Relaxed structures from a DFT study of a free-standing (011) film of 8 cation layers cut from monoclinic (P21/c) HfO2; with 3 NH3 taken up on each face per 37 Å² cell

They can include metastable forms, forms that only their symmetry keeps from distorting, and reference structures, such as a clean host or a free molecule. Many lattices were held, and may come from another functional. Learned potentials proposed many of the starting structures, and made any amorphous part.

A film (18 H, 16 Hf, 6 N and 32 O atoms), relaxed in r2SCAN+rVV10:
72
Lattice="5.0868 0 0 0.8486 7.3276 0 0 0 32.3" pbc="T T F"
H 1.398 4.435 6.993
H 1.771 0.566 7.126
H 0.577 1.676 7.429
H 2.148 2.081 7.692
H 1 5.865 7.727
N 1.466 1.304 7.751
H 5.021 4.592 7.778
N 0.927 4.855 7.786
O 3.281 3.654 8.176
H 4.03 3.222 8.629
H 4.222 6.606 8.699
H 4.093 0.73 8.937
N 3.445 0.06 9.341
O 0.589 2.8 9.75
Hf 2.1 4.306 9.808
O 1.623 6.359 9.925
Hf 1.629 0.978 10.144
O 2.911 2.497 10.654
O 3.9 4.879 10.662
Hf 5.072 6.425 11.299
O 5.201 1.03 11.621
Hf 4.616 3.076 11.611
O 1.096 4.554 11.734
O 2.493 0.095 11.872
O 3.466 3.68 13.194
O 5.685 6.455 13.352
Hf 1.32 0.62 13.464
O 0.682 2.658 13.5
Hf 1.732 4.588 13.771
O 3.047 1.191 14.395
O 2.895 6.162 14.355
Hf 4.202 2.76 14.986
O 5.255 4.687 15.255
Hf 4.629 6.725 15.287
O 0.257 0.879 15.396
O 2.467 3.685 15.56
O 3.466 7.307 16.859
O 4.83 2.788 17.025
Hf 1.307 4.264 17.131
O 5.767 6.305 17.165
Hf 0.882 0.912 17.439
O 2.041 2.474 18.028
O 3.034 4.83 18.076
Hf 4.2 6.407 18.636
O 4.409 1.015 18.916
Hf 3.76 3.041 18.981
O 5.333 4.529 19.071
O 2.475 7.321 19.234
O 2.591 3.555 20.561
O 4.858 6.454 20.661
Hf 0.479 0.614 20.819
O 4.959 2.622 20.832
Hf 0.885 4.55 21.098
O 2.175 1.153 21.801
O 2.029 6.127 21.775
Hf 3.452 2.685 22.369
O 4.345 4.632 22.399
Hf 3.863 6.651 22.515
O 4.49 0.82 22.684
O 1.671 3.699 22.988
H 1.04 3.232 23.546
H 0.861 0.485 23.881
H 0.8 5.618 24.119
N 1.754 0.205 24.321
N 3.614 2.584 24.544
N 4.984 5.904 24.503
H 2.291 1.066 24.555
H 4.542 5.028 24.783
H 4.328 2.067 25.046
H 3.195 3.254 25.182
H 2.42 7.028 25.182
H 5.13 6.505 25.307

A film (18 H, 16 Hf, 6 N and 32 O atoms), relaxed in r2SCAN+rVV10:
72
Lattice="5.0868 0 0 0.8486 7.3276 0 0 0 33.1" pbc="T T F"
H 0.83 4.52 6.979
H 1.91 0.445 7.103
H 3.541 3.997 7.105
H 0.779 1.633 7.246
H 1.424 5.995 7.5
N 1.496 1.115 7.743
H 2.822 2.631 7.732
N 0.977 5.122 7.782
N 3.358 3.492 7.966
H 5.162 5.412 8.165
H 4.251 3.212 8.407
H 4.073 0.465 8.741
O 4.29 7.324 9.296
O 0.623 2.876 9.602
Hf 2.098 4.373 9.771
Hf 1.661 1.012 9.917
O 1.617 6.391 9.888
O 2.937 2.543 10.484
O 3.932 4.897 10.511
Hf 5.076 6.474 11.187
O 0.154 1.074 11.454
Hf 4.634 3.082 11.467
O 1.103 4.57 11.625
O 2.521 0.142 11.725
O 3.485 3.703 13.051
O 5.714 6.494 13.215
Hf 1.351 0.655 13.305
O 0.701 2.681 13.369
Hf 1.76 4.616 13.651
O 2.925 6.193 14.21
O 3.071 1.222 14.255
Hf 4.228 2.784 14.846
O 5.277 4.719 15.121
Hf 4.653 6.761 15.152
O 0.281 0.908 15.262
O 2.491 3.713 15.427
O 2.641 0.017 16.722
O 4.849 2.815 16.889
Hf 1.325 4.298 16.999
O 5.788 6.338 17.03
Hf 0.906 0.937 17.306
O 2.057 2.508 17.9
O 3.062 4.862 17.922
Hf 4.219 6.435 18.504
O 4.423 1.044 18.79
Hf 3.79 3.081 18.82
O 5.363 4.56 18.93
O 1.64 0.018 19.097
O 2.635 3.631 20.425
O 4.871 6.446 20.524
Hf 0.468 0.641 20.684
O 4.97 2.682 20.67
Hf 0.891 4.591 20.998
O 2.178 1.193 21.634
O 2.032 6.173 21.626
Hf 3.475 2.726 22.159
O 4.421 4.71 22.439
Hf 3.819 6.72 22.378
O 4.472 0.881 22.508
O 1.671 3.586 22.76
H 1.408 3.884 23.643
N 3.231 6.96 24.427
N 3.664 2.601 24.484
H 1.535 0.177 24.573
H 5.192 5.068 24.571
H 3.37 1.638 24.68
H 4.632 2.719 24.77
H 1.639 5.556 24.907
H 3.082 3.253 25.001
N 0.919 4.866 25.153
H 3.676 6.818 25.325
H 0.658 5.019 26.121

A film (18 H, 16 Hf, 6 N and 32 O atoms), relaxed in r2SCAN+rVV10:
72
Lattice="5.0868 0 0 0.8486 7.3276 0 0 0 33.3" pbc="T T F"
H 1.415 4.477 7.015
H 1.785 0.603 7.146
H 0.594 1.714 7.459
H 2.167 2.114 7.718
N 1.483 1.339 7.776
H 5.038 4.623 7.801
N 0.943 4.889 7.812
H 1.013 5.899 7.762
O 3.297 3.682 8.197
H 4.046 3.25 8.651
H 4.234 6.63 8.722
H 4.11 0.753 8.955
N 3.462 0.085 9.363
O 0.607 2.828 9.774
Hf 2.118 4.333 9.831
O 1.642 6.386 9.949
Hf 1.648 1.004 10.167
O 2.929 2.523 10.676
O 3.918 4.905 10.684
Hf 5.09 6.45 11.321
O 0.131 1.055 11.644
Hf 4.634 3.101 11.633
O 1.114 4.58 11.758
O 2.511 0.121 11.895
O 3.484 3.705 13.217
O 5.703 6.479 13.375
Hf 1.337 0.643 13.487
O 0.699 2.681 13.521
Hf 1.749 4.61 13.794
O 3.067 1.213 14.413
O 2.911 6.185 14.382
Hf 4.219 2.781 15.005
O 5.27 4.709 15.279
Hf 4.647 6.749 15.309
O 0.277 0.903 15.418
O 2.479 3.698 15.581
O 2.639 0.012 16.881
O 4.845 2.806 17.047
Hf 1.322 4.289 17.153
O 5.785 6.33 17.184
Hf 0.904 0.928 17.465
O 2.053 2.5 18.061
O 3.063 4.853 18.073
Hf 4.218 6.426 18.66
O 4.42 1.034 18.948
Hf 3.788 3.072 18.976
O 5.361 4.552 19.087
O 1.635 0.004 19.253
O 2.636 3.625 20.581
O 4.871 6.436 20.68
Hf 0.468 0.631 20.842
O 4.97 2.672 20.825
Hf 0.891 4.581 21.153
O 2.181 1.182 21.786
O 2.031 6.163 21.788
Hf 3.476 2.716 22.314
Hf 3.82 6.709 22.534
O 4.422 4.7 22.596
O 4.473 0.871 22.664
O 1.67 3.571 22.916
H 1.415 3.874 23.798
N 3.673 2.594 24.639
N 3.244 6.947 24.587
H 1.552 0.169 24.74
H 5.218 5.068 24.742
H 3.385 1.63 24.839
H 4.643 2.716 24.918
H 1.672 5.544 25.067
H 3.091 3.245 25.158
N 0.948 4.857 25.315
H 3.702 6.815 25.48
H 0.696 5.006 26.285
